Relaxed crystal structures

ErS (Fm-3m), relaxed in r2SCAN:
{"group": "Fm-3m", "cell": {"a": 5.44}, "sites": [["Er", "4a", 0, 0, 0], ["S", "4b", 0.5, 0.5, 0.5]]}

BeS (Pm-3n), relaxed in r2SCAN:
{"group": "Pm-3n", "cell": {"a": 6.002}, "sites": [["Be", "6c", 0.25, 0, 0.5], ["S", "6d", 0.25, 0.5, 0]]}
